Computed properties of Pb3GeO (Imma)

This crystal was built from Ba3SiO (Imma; itself a constructed crystal) by replacing Si by Ge, then replacing Ba by Pb.

How was it computed?
We optimised the atoms and lattice with plane-wave r2SCAN, keeping the symmetry. For comparison we relaxed it with the hybrid HSE06 and PBEsol.

Computing times, on virtual CPUs of a shared Intel Xeon server
Method | k-points | One run
r2SCAN | 6×6×6 | 2.8 min on 1 CPU
PBEsol | 6×6×6 | 1.8 min on 1 CPU
r2SCAN (second run) | 6×6×6 | 1.9 min on 1 CPU
HSE06 | 6×6×6 | 3 min on 8 CPUs
HSEsol+SOC | 6×6×6 | 12 min on 16 CPUs
One run is the wall time to compute the 10-atom cell from scratch, at fixed geometry with those k-points, plus any analysis of its bands, orbitals and charges, which differs between methods.

HSE06 tends to make a metal's bands too wide and its moments too large, so a GGA is often nearer to measurement. The density of states is a broadened average over interpolated bands, and can be 20% or more from the value at the Fermi level itself.

Where are the atoms?
The crystal is orthorhombic (Imma). Its primitive cell in JSON:
{"lattice_angstrom": [[-3.5085, 4.9281, 3.5203], [3.5085, -4.9281, 3.5203], [3.5085, 4.9281, -3.5203]], "species": ["O", "O", "Ge", "Ge", "Pb", "Pb", "Pb", "Pb", "Pb", "Pb"], "fractional": [[0.0, 0.0, 0.0], [0.5, 0.0, 0.5], [0.7727, 0.5227, 0.25], [0.2273, 0.4773, 0.75], [0.3532, 0.1032, 0.25], [0.6468, 0.8968, 0.75], [0.8021, 0.5, 0.8021], [0.1979, 0.5, 0.1979], [0.1979, 0.0, 0.6979], [0.8021, 0.0, 0.3021]]}

What is known of its stability?
At 0 K, r2SCAN finds it unstable, with imaginary vibration at the zone centre (down to 158i cm⁻¹).

What does the calculation predict?
Property | r2SCAN | HSE06 | PBEsol
Formation energy (eV/atom) | −0.231 | −0.114 | −0.229
Volume per atom (Å³) | 24.35 | 24.17 | 23.63
Density of states at E_F (states/eV per atom) | 0.21 | 0.18 | 0.24
Highest phonon at Γ (cm⁻¹) | 289 | 293 | n/a

It has no band gap in r2SCAN, and the states at the Fermi level are mainly Pb p and Ge p. It has none in HSE06 or HSEsol+SOC either. With 8×8×8 k-points in place of 6×6×6, r2SCAN gives a density of states at E_F of 0.26 states/eV per atom.